Relaxed structures: Pa-3 PdAs2(100) on Fm-3m CaSe(100)

1 cell of PdAs2(100) on 2 of CaSe(100), with [001] along [001]; the film is strained by −1.5% and −1.5% in the plane and +1.1% along its normal. The learned potential PET-MAD placed the film on the substrate, for up to three pairs of terminations. DFT then relaxed up to 6 Å on each side of the interface, with the rest of the substrate held and the rest of the film rigid, and the same atoms of each slab alone.

The interface (16 As, 14 Ca, 8 Pd and 14 Se atoms), relaxed in r2SCAN+rVV10:
52
Lattice="4.1864 4.1864 0 -4.1864 4.1864 0 0 0 44.8" pbc="T T F"
Se -2.093 2.092 6.835
Se -2.093 6.279 6.835
Ca -4.186 4.185 6.947
Ca 0.001 4.185 6.947
Ca -2.093 2.093 9.801
Ca 2.094 2.093 9.801
Se -0.002 4.186 9.842
Se 4.185 4.186 9.842
Ca 0 0 12.78
Se -2.093 2.093 12.78
Se 2.093 2.093 12.78
Ca 0 4.186 12.78
Se 0 0 15.74
Ca -2.093 2.093 15.74
Ca 2.093 2.093 15.74
Se 0 4.186 15.74
Ca 0 0 18.7
Se -2.093 2.093 18.7
Se 2.093 2.093 18.7
Ca 0 4.186 18.7
Se 0.014 0.021 21.635
Se 0.022 4.2 21.635
Ca -2.078 2.113 21.674
Ca -2.073 6.294 21.674
Ca -4.136 4.226 24.541
Ca 0.042 4.236 24.542
Se -2.066 2.154 24.669
Se -2.031 6.305 24.668
As -0.46 0.554 27.462
As 0.558 3.723 27.462
Pd 1.599 1.621 28.235
Pd 1.624 5.782 28.235
As -1.422 3.704 28.797
As -0.479 6.947 28.797
As 0.575 1.523 30.441
As 1.526 4.758 30.441
Pd -0.559 3.642 31.148
Pd -0.542 7.811 31.147
As -1.677 5.731 31.855
As 1.547 6.692 31.855
As 0.434 3.64 33.465
As 3.644 4.617 33.465
Pd 1.545 1.547 34.178
Pd 1.55 5.727 34.178
As -1.512 3.635 34.883
As -0.548 6.858 34.883
As 0.652 1.572 36.599
As 1.578 4.837 36.601
Pd -0.544 3.692 37.128
Pd -0.492 7.823 37.13
As -2.591 2.642 37.947
As -1.538 5.775 37.942

The strained slab of Pa-3 PdAs2(100) alone (16 As and 8 Pd atoms), relaxed in r2SCAN+rVV10:
24
Lattice="4.1864 4.1864 0 -4.1864 4.1864 0 0 0 24" pbc="T T F"
As -0.357 0.683 6.752
As 0.684 3.829 6.753
Pd 1.681 1.715 7.598
Pd 1.716 5.867 7.599
As -1.312 3.78 8.094
As -0.406 7.06 8.094
As 0.61 1.57 9.775
As 1.57 4.796 9.775
Pd -0.515 3.69 10.486
Pd -0.496 7.857 10.486
As -1.635 5.779 11.188
As 1.593 6.737 11.188
As 0.484 3.694 12.801
As 3.693 4.671 12.801
Pd 1.595 1.601 13.514
Pd 1.6 5.781 13.515
As -1.462 3.689 14.22
As -0.498 6.912 14.22
As 0.702 1.626 15.936
As 1.628 4.891 15.937
Pd -0.494 3.745 16.465
Pd -0.442 7.877 16.467
As -2.542 2.696 17.284
As -1.489 5.829 17.279
